Relaxed surfaces of Te2Ti3O12 (R-3)

Miller indices refer to the conventional cell with roughly a = 9.0 Å, c = 23.1 Å. A slab's termination, or an adsorbate's site, needn't be the most stable one. Unless it was free, the lattice is the bulk crystal's, which may come from another functional.

A (10-14) slab (72 O, 12 Te and 18 Ti atoms), relaxed in r2SCAN with the first 36 atoms held:
102
Lattice="9.0205 0 0 0 13.0181 0 0 0 28.4116" pbc="T T F"
O 0.76 7.259 11.69
O 3.75 0.543 12.036
Te 4.51 11.831 12.139
O 4.298 3.353 12.195
Te 4.51 5.26 12.221
O 5.185 10.047 12.165
O 4.742 7.145 12.296
O 7.494 8.32 12.485
O 1.461 2.361 12.707
Ti 3.245 2.043 12.879
O 7.791 2.682 12.947
Ti 5.765 8.517 12.914
O 2.95 11.274 13.085
O 0.766 9.374 13.275
O 5.952 5.056 13.471
O 3.281 5.35 13.692
O 5.396 12.208 13.785
Ti 7.03 3.782 14.182
Ti 1.99 10.271 14.229
O 3.625 1.845 14.626
O 5.739 8.702 14.72
O 3.069 8.997 14.94
O 8.255 4.679 15.136
O 6.07 2.779 15.327
Ti 3.255 5.535 15.497
O 1.229 11.371 15.464
Ti 5.776 12.01 15.533
O 7.56 11.692 15.705
O 1.526 5.732 15.926
O 4.279 6.908 16.116
O 3.836 4.006 16.247
Te 4.51 8.793 16.191
O 4.723 10.7 16.217
Te 4.51 2.222 16.273
O 5.271 0.491 16.376
O 8.26 6.794 16.722
Te 0.26 11.884 7.536
Te 8.748 5.428 7.563
O 8.266 10.109 7.561
O 0.818 3.658 7.661
O 7.699 7.192 7.654
O 1.207 0.686 7.757
O 1.797 11.041 8.242
O 7.224 4.587 8.276
Ti 1.741 2.288 8.367
O 3.656 2.332 8.402
Ti 7.316 8.801 8.361
O 5.548 9.416 8.607
O 4.656 3.162 8.847
O 4.213 9.099 8.871
O 0.716 5.965 9.091
O 8.255 12.325 9.069
Ti 2.853 10.205 9.517
Ti 6.197 3.756 9.576
O 8.14 8.64 9.975
O 1.232 2.368 10.111
O 7.466 2.663 10.315
O 3.682 11.469 10.458
O 1.649 9.442 10.632
O 5.737 5.068 10.77
Ti 1.226 5.754 10.838
Ti 7.819 12.318 10.84
O 3.016 5.441 11.026
O 6.04 12.442 11.182
Te 8.997 2.523 11.509
O 0.184 4.433 11.497
O 8.762 0.638 11.586
Te 0.023 8.989 11.576
O 8.434 10.8 11.556
O 0.259 0.397 16.826
Te 8.998 5.064 16.835
O 0.586 3.253 16.855
O 8.836 9.62 16.915
Te 0.023 11.53 16.902
O 2.98 1.611 17.23
O 6.004 8.612 17.386
Ti 1.201 1.735 17.572
Ti 7.794 8.298 17.574
O 3.283 8.985 17.641
O 7.372 4.611 17.78
O 5.338 2.583 17.953
O 1.555 11.389 18.096
O 7.788 11.684 18.301
O 0.881 5.413 18.436
Ti 2.823 10.297 18.836
Ti 6.168 3.847 18.894
O 0.765 1.728 19.343
O 8.305 8.087 19.321
O 4.808 4.954 19.54
O 4.364 10.891 19.564
O 3.472 4.637 19.804
O 5.365 11.72 20.009
Ti 7.28 11.765 20.045
Ti 1.704 5.252 20.051
O 1.796 9.465 20.135
O 7.224 3.012 20.169
O 7.814 0.349 20.654
O 1.322 6.861 20.757
Te 0.272 8.624 20.849
O 8.203 10.395 20.75
Te 8.761 2.168 20.875
O 0.754 3.944 20.851

A (11-20) slab (72 O, 12 Te and 18 Ti atoms), relaxed in r2SCAN with the first 42 atoms held:
102
Lattice="9.3863 0 0 0.7175 12.9984 0 0 0 28.2307" pbc="T T F"
O 2.164 2.72 11.648
O 7.832 6.486 11.629
Te 7.416 1.816 11.86
Te 2.244 4.626 11.86
Te 7.86 8.372 11.86
Te 2.687 11.182 11.86
O 2.272 6.512 12.092
O 7.939 10.278 12.073
O 2.563 9.402 12.535
O 7.218 0.093 12.621
O 5.752 2.293 12.626
O 1.064 11.65 12.746
O 3.676 4.407 13.089
Ti 1.73 7.917 13.115
O 9.324 8.201 13.089
Ti 8.695 11.548 13.126
O 0.984 4.491 13.302
O 6.65 8.258 13.321
O 8.392 2.32 13.42
O 3.621 11.801 13.386
Ti 4.849 3.241 13.85
Ti 0.203 3.258 14.38
O 6.047 4.179 14.811
O 2.148 7.696 14.844
O 4.068 2.008 14.929
O 8.505 11.24 14.91
O 1.376 2.092 15.141
Ti 6.461 7.949 15.105
O 5.831 11.297 15.142
Ti 4.039 11.581 15.116
O 4.705 7.848 15.485
O 8.687 4.206 15.605
O 7.22 6.406 15.61
O 3.206 10.095 15.696
O 3.497 12.986 16.139
O 7.216 9.22 16.158
Te 2.808 1.873 16.37
Te 7.022 4.683 16.37
Te 3.082 8.315 16.37
Te 7.296 11.125 16.37
O 6.607 0.013 16.602
O 2.887 3.779 16.583
O 4.012 5.821 7.362
Te 6.397 4.895 7.843
O 2.632 5.967 7.779
Te 7.251 11.39 7.9
O 5.512 0.067 8.002
O 9.214 10.052 7.97
O 5.839 3.118 8.147
O 5.836 10.244 8.397
O 8.078 4.911 8.703
Ti 5.226 1.566 8.976
Ti 3.784 6.241 9.176
O 3.439 1.675 9.311
O 5.694 5.777 9.312
O 3.892 8.075 9.483
O 7.977 11.576 9.623
O 0.168 1.694 9.749
Ti 9.384 10.256 9.656
Ti 5.019 9.4 9.884
O 6.37 1.345 10.334
O 1.676 10.767 10.295
Ti 1.955 1.477 10.374
O 3.372 4.847 10.385
O 9.015 8.566 10.379
Ti 8.357 5.083 10.555
O 0.726 4.853 10.677
O 6.362 8.577 10.714
O 9.071 1.077 10.966
O 4.298 10.645 10.985
O 7.605 3.588 11.198
O 2.963 12.915 11.161
O 6.833 2.911 17.032
O 2.807 6.583 17.07
O 1.471 8.853 17.245
O 5.367 5.422 17.265
O 8.793 10.921 17.516
O 4.326 1.646 17.554
Ti 6.081 1.416 17.676
O 1.68 1.652 17.845
Ti 3.097 5.022 17.857
O 8.068 5.154 17.896
O 4.093 8.731 17.936
O 6.141 10.932 17.852
Ti 0.75 10.097 18.347
O 4.884 4.806 18.482
O 7.179 7.922 18.608
Ti 5.772 9.242 18.575
O 1.877 11.423 18.747
O 8.744 0.723 18.919
O 1.613 4.824 18.92
Ti 1.267 0.258 19.055
Ti 9.213 4.933 19.254
O 6.36 1.588 19.528
O 9.32 9.254 19.834
O 8.599 3.381 20.084
O 8.927 6.432 20.229
Te 7.904 8.108 20.331
O 5.941 9.446 20.261
Te 8.041 1.604 20.388
O 2.42 0.532 20.452
O 1.04 0.678 20.868

A (01-12) slab (48 O, 8 Te and 12 Ti atoms), relaxed in r2SCAN with the first 28 atoms held:
68
Lattice="9.0205 0 0 0 9.3863 0 0 0 27.8853" pbc="T T F"
O 2.95 1.712 11.623
O 3.744 4.352 11.65
O 1.441 6.035 11.935
O 1.229 8.728 11.851
Te 4.51 2.687 12.127
Te 0 7.296 12.07
O 7.792 5.831 12.241
O 7.56 8.505 12.184
Ti 7.766 4.039 12.525
Ti 5.776 8.695 12.493
O 5.396 1.064 12.594
O 6.036 3.621 12.746
O 3.75 2.885 13.849
O 8.789 3.497 13.93
O 0.231 7.324 13.956
O 5.271 7.936 14.036
O 2.984 7.2 15.14
O 3.625 0.371 15.291
Ti 3.245 2.127 15.393
Ti 1.255 6.782 15.36
O 1.229 4.99 15.644
O 1.461 2.316 15.701
Te 0 3.526 15.816
Te 4.51 8.134 15.759
O 7.791 2.093 16.034
O 7.579 4.786 15.951
O 5.276 6.469 16.235
O 6.07 9.109 16.263
O 8.299 7.262 7.44
O 5.053 9.154 8.182
O 8.235 4.476 8.48
O 7.533 1.931 8.729
Ti 7.881 6.443 8.762
Ti 5.907 1.162 9.208
O 6.025 6.684 9.16
O 1.001 1.532 9.38
Te 8.946 3.048 9.377
O 3.365 6.455 9.452
Te 4.678 7.869 9.614
O 1.497 4.11 9.756
O 3.138 9.041 9.78
O 8.878 7.192 10.183
O 5.147 2.441 10.293
O 6.031 9.246 10.397
Ti 1.958 0.545 10.704
Ti 2.546 5.314 10.671
O 8.36 3.025 11.126
O 4.646 7.558 11.488
O 4.374 3.264 16.398
O 0.661 7.796 16.759
Ti 7.062 0.89 17.181
Ti 6.474 5.507 17.214
O 2.99 1.575 17.488
O 3.874 8.38 17.593
O 0.143 3.629 17.703
O 5.883 1.78 18.106
O 7.523 6.711 18.129
Te 4.342 2.952 18.272
O 5.655 4.366 18.433
Te 0.075 7.774 18.508
O 8.019 9.29 18.505
Ti 3.114 0.273 18.677
O 2.996 4.137 18.726
Ti 1.139 4.379 19.123
O 1.488 8.891 19.157
O 0.786 6.345 19.405
O 3.968 1.667 19.703
O 0.722 3.559 20.445

A (01-15) slab (72 O, 12 Te and 18 Ti atoms), relaxed in r2SCAN with the first 38 atoms held:
102
Lattice="9.0205 0 0 4.5102 15.1822 0 0 0 26.5634" pbc="T T F"
O 3.05 1.092 11.008
Ti 3.245 9.136 11.177
Ti 1.265 1.131 11.368
O 10.481 9.175 11.537
O 7.461 3.675 11.611
O 3.836 5.275 11.723
O 7.791 8.831 11.743
O 9.252 14.448 12.103
O 0.886 2.674 12.211
Te 9.02 10.219 12.158
Ti 7.03 7.272 12.295
O 5.271 14.966 12.438
Te 9.02 4.341 12.484
O 4.298 9.274 12.649
O 10.249 11.616 12.631
O 8.255 6.05 12.766
O 7.579 11.3 12.82
Ti 10.275 13.357 13.141
O 12.004 13.829 13.12
O 1.526 4.92 13.443
Ti 3.255 5.392 13.422
O 5.952 7.449 13.744
O 5.276 12.699 13.798
O 3.281 7.133 13.933
O 9.233 9.475 13.915
O 8.26 3.783 14.125
Te 4.51 14.408 14.08
Ti 6.5 11.477 14.268
O 8.135 0.893 14.352
Te 4.51 8.53 14.405
O 4.279 4.301 14.46
O 5.739 9.918 14.82
O 9.695 13.474 14.84
O 3.05 9.575 15.026
O 6.07 15.074 14.953
Ti 7.755 2.436 15.195
Ti 10.286 9.614 15.386
O 5.971 2.475 15.555
O 0.507 1.472 6.644
O 4.342 10.041 7.138
O 7.508 0.12 7.91
O 9.371 12.657 8.147
Te 8.71 1.575 8.211
O 12.367 12.65 8.306
O 5.202 6.483 8.44
Te 4.461 11.221 8.449
Ti 10.82 13.987 8.442
O 4.839 0.23 8.599
O 8.583 5.906 8.556
O 9.775 3.17 8.747
O 7.295 8.525 8.691
O 6.181 11.816 8.746
O 7.238 2.634 8.759
Ti 7.029 6.941 8.903
Ti 9.96 4.903 9.123
O 2.754 5.41 9.053
Ti 8.066 12.174 9.225
O 0.28 0.816 9.842
O 5.114 4.151 9.791
Te 4.317 5.863 9.954
O 3.902 10.493 10.086
O 7.804 13.724 10.094
O 10.718 14.031 10.183
Ti 6.375 2.987 10.322
Te 4.532 0.002 10.419
O 3.603 7.586 10.406
O 8.755 10.976 10.44
O 6.185 6.608 10.78
O 5.66 1.466 10.938
O 9.762 5.025 10.909
O 3.36 2.1 15.626
O 12.79 13.724 15.655
O 7.346 12.141 15.784
Te 4.489 3.565 16.144
O 4.776 7.773 16.123
Ti 2.646 0.58 16.241
O 9.928 11.163 16.157
O 2.813 4.718 16.38
O 5.727 5.025 16.469
O 9.628 8.256 16.478
Te 9.213 12.886 16.609
O 8.74 2.751 16.722
O 8.417 14.599 16.772
Ti 5.464 6.576 17.339
Ti 12.591 13.846 17.44
O 10.776 13.339 17.511
Ti 6.502 11.808 17.66
O 8.266 0.397 17.816
O 1.782 0.933 17.804
O 7.35 6.933 17.818
O 6.236 10.224 17.873
O 4.181 3.337 17.964
O 4.947 12.843 18.007
Ti 2.711 4.762 18.121
Te 9.07 7.528 18.115
O 8.328 12.267 18.123
O 10.185 6.099 18.258
Te 9.331 1.992 18.352
O 4.16 6.092 18.417
O 1.513 3.447 18.653
O 9.189 8.708 19.425
O 8.513 2.095 19.92

A (20-25) slab (96 O, 16 Te and 24 Ti atoms), relaxed in r2SCAN with the first 64 atoms held:
136
Lattice="9.0205 0 0 -4.5102 20.3332 0 0 0 28.4731" pbc="T T F"
O 3.744 1.496 11.601
O 5.971 12.468 11.703
Ti -1.265 12.119 11.797
O -3.75 17.469 11.842
Te 0 15.402 11.898
Ti 6.5 7.147 12.007
O 0.886 9.134 12.022
O 3.281 12.725 12.011
Ti 7.766 2.246 12.149
O 1.229 5.507 12.123
Te 4.51 19.177 12.141
O 7.579 5.743 12.405
O 0.231 17.218 12.405
O 8.346 0.586 12.526
O 6.036 2.339 12.612
O 2.984 18.318 12.861
O 0.674 20.072 12.946
O -0.231 3.44 13.068
O 1.441 14.915 13.068
Te 4.51 1.481 13.332
Ti 1.255 18.411 13.324
O -1.229 15.15 13.35
O 5.739 7.933 13.462
O -0.886 11.523 13.451
Ti 2.52 13.511 13.466
O 3.75 3.189 13.631
Te 0 5.256 13.575
Ti 1.265 8.539 13.676
O 3.05 8.189 13.77
O -3.744 19.162 13.872
O 0.212 7.106 14.04
O 2.95 0.721 14.125
O 1.56 12.271 14.348
O 4.298 5.886 14.433
O 3.744 14.164 14.601
O 1.461 4.803 14.703
Ti 3.245 4.453 14.797
O 0.76 9.803 14.842
Te 4.51 7.736 14.898
O 5.396 1.469 15.022
O 7.791 5.06 15.011
Ti -2.52 19.815 15.007
Te 0 11.511 15.141
Ti -1.255 14.914 15.15
O 1.229 18.175 15.123
O 4.742 9.552 15.405
O -1.441 18.411 15.405
O -0.674 13.253 15.527
O -2.984 15.007 15.613
O -1.526 10.653 15.861
O 5.185 12.406 15.947
O 5.952 7.249 16.068
O -0.231 16.107 16.068
Ti 5.765 10.746 16.324
Te 4.51 14.149 16.332
O 3.281 7.485 16.351
O 1.229 0.267 16.463
O 3.625 3.858 16.452
Ti 7.03 5.845 16.466
O 3.75 15.856 16.631
Te 0 17.924 16.575
Ti 5.776 0.873 16.676
O 7.56 0.524 16.77
O 0.766 11.496 16.872
O 2.179 15.861 7.449
O 3.746 9.149 7.934
O 3.33 16.48 7.929
O 3.115 17.936 7.873
O 0.485 13.801 8.344
O -0.038 0.356 8.39
Te -0.002 2.247 8.776
Ti 1.73 14.676 8.9
Ti 4.312 18.882 8.875
O -3.444 17.572 9.16
O -1.09 20.189 9.154
Ti 3.244 9.963 9.293
O 3.135 13.312 9.323
Te 4.29 7.111 9.378
O 1.325 9.964 9.381
O 0.271 4.582 9.481
O 2.871 5.928 9.523
O 1.641 2.179 9.586
O 0.367 7.471 9.742
O 4.578 11.235 9.847
Ti 2.657 0.693 10.322
O 7.914 2.264 10.32
Ti 1.124 5.775 10.269
Te 0 9.169 10.412
O 3.615 8.508 10.452
O -0.86 10.824 10.501
O 1.248 15.54 10.52
Ti -3.143 16.433 10.525
O 3.539 19.067 10.491
Te 4.443 12.953 10.582
O 5.017 14.731 10.558
O -1.433 15.93 10.754
O 5.288 6.429 10.871
O -1.657 8.444 11.051
O -3.056 19.917 11.254
O -0.257 13.522 11.468
O 0.257 19.804 17.005
O 3.056 13.408 17.219
O 6.168 4.548 17.422
O -0.778 6.564 17.603
O 1.433 17.395 17.719
Te 0.067 0.039 17.891
Ti 3.143 16.892 17.949
O 4.004 18.595 17.915
O 5.37 2.168 17.973
O 0.895 4.484 18.021
O 5.482 14.258 17.983
O -1.248 17.785 17.953
Te 4.51 3.823 18.061
Ti 3.386 7.217 18.204
O 5.617 10.728 18.153
Ti 1.853 12.299 18.151
O -0.068 1.757 18.626
O 4.144 5.521 18.731
O 2.869 10.813 18.887
O 1.639 7.064 18.95
O 4.239 8.41 18.992
O 3.186 3.028 19.093
Te 0.221 5.881 19.095
Ti 1.266 3.029 19.18
O -3.135 20.013 19.15
O 1.09 13.137 19.319
O 3.444 15.754 19.313
Ti 4.708 14.443 19.598
Ti -1.73 18.649 19.573
Te 4.512 10.745 19.697
O 4.548 12.636 20.084
O -0.485 19.524 20.129
O 0.764 3.843 20.539
O -3.33 16.845 20.544
O -3.115 15.39 20.601
O -2.179 17.465 21.024

A (11-23) slab (72 O, 12 Te and 18 Ti atoms), relaxed in r2SCAN with the first 34 atoms held:
102
Lattice="9.3863 0 0 4.3344 15.0106 0 0 0 25.927" pbc="T T F"
O 7.22 6.043 11.256
Te 11.63 10.194 11.275
O 6.898 14.397 11.383
O 6.428 1.454 11.476
O 9.12 1.681 11.492
O 10.166 11.227 11.962
O 3.454 11.461 12.011
Ti 8.373 11.128 12.229
O 4.057 2.907 12.427
O 12.274 14.435 12.372
Te 3.082 4.531 12.648
O 4.705 5.532 12.61
O 1.417 3.634 12.746
O 2.148 6.175 12.751
Ti 5.255 1.635 12.856
Ti 6.461 5.83 12.866
O 11.659 9.169 12.875
Ti 9.901 2.12 13.071
O 7.832 9.597 13.052
Ti 13.029 12.935 13.061
O 4.352 0.121 13.181
O 7.956 12.591 13.176
O 5.398 13.234 13.317
Te 7.022 14.235 13.279
O 1.712 0.848 13.5
O 7.216 4.331 13.555
Ti 11.117 7.638 13.698
O 6.65 7.305 13.916
O 9.324 7.538 13.965
O 6.035 2.073 14.435
O 8.728 2.301 14.451
O 3.206 4.368 14.544
Te 7.86 8.572 14.652
O 12.27 12.722 14.671
O 11.374 12.899 7.446
Te 2.276 2.19 7.47
O 10.012 2.971 7.787
O 7.449 4.715 7.805
O 11.259 8.348 7.902
O 3.156 8.871 7.861
O 3.336 3.571 8.093
O 8.476 9.649 8.541
O 5.803 10.134 8.496
O 8.746 12.244 8.517
Ti 8.36 3.258 8.653
O 2.306 0.908 8.839
Te 7.304 11.126 8.889
Ti 10.67 12.656 8.878
O 6.27 12.78 8.91
O 6.253 7.375 8.976
Ti 9.763 8.42 8.988
O 3.728 6.697 9.066
O 8.89 6.787 9.066
Ti 4.5 8.418 9.067
O 7.778 1.588 9.158
Ti 3.894 4.961 9.325
Te 7.256 5.838 9.378
O 5.635 4.739 9.637
O 11.476 11.09 9.638
Ti 6.067 14.362 9.777
O 8.459 4.292 10.035
O 10.998 14.185 9.993
O 4.314 14.486 10.011
O 10.354 8.85 10.625
O 3.749 9.131 10.568
Te 7.828 0.443 10.719
O 7.354 11.058 10.736
O 2.903 4.586 10.775
Te 7.328 3.312 15.208
O 2.75 7.707 15.191
O 7.2 14.18 15.152
O 9.136 9.915 15.302
O 6.355 9.634 15.359
O 5.79 4.28 15.916
O 8.492 4.58 15.934
O 11.031 14.473 15.892
Ti 4.037 4.404 16.15
O 8.014 7.675 16.289
O 4.469 14.027 16.29
Te 12.234 12.927 16.549
Ti 6.209 13.804 16.602
O 7.378 2.167 16.768
Ti 5.604 10.347 16.86
Ti 9.727 10.345 16.939
O 10.6 11.979 16.861
O 6.375 12.069 16.861
O 3.834 5.986 17.017
Ti 8.82 6.109 17.049
Te 2.8 7.64 17.038
O 3.85 11.39 16.951
O 3.464 2.847 17.088
Ti 6.795 0.497 17.274
O 10.744 6.521 17.41
O 4.301 8.631 17.431
O 11.014 9.116 17.386
O 2.433 0.184 17.834
O 8.231 10.418 18.025
O 5.144 0.784 18.14
O 6.948 9.894 18.066
O 12.041 14.051 18.122
Te 3.493 1.565 18.457
O 8.117 5.867 18.481
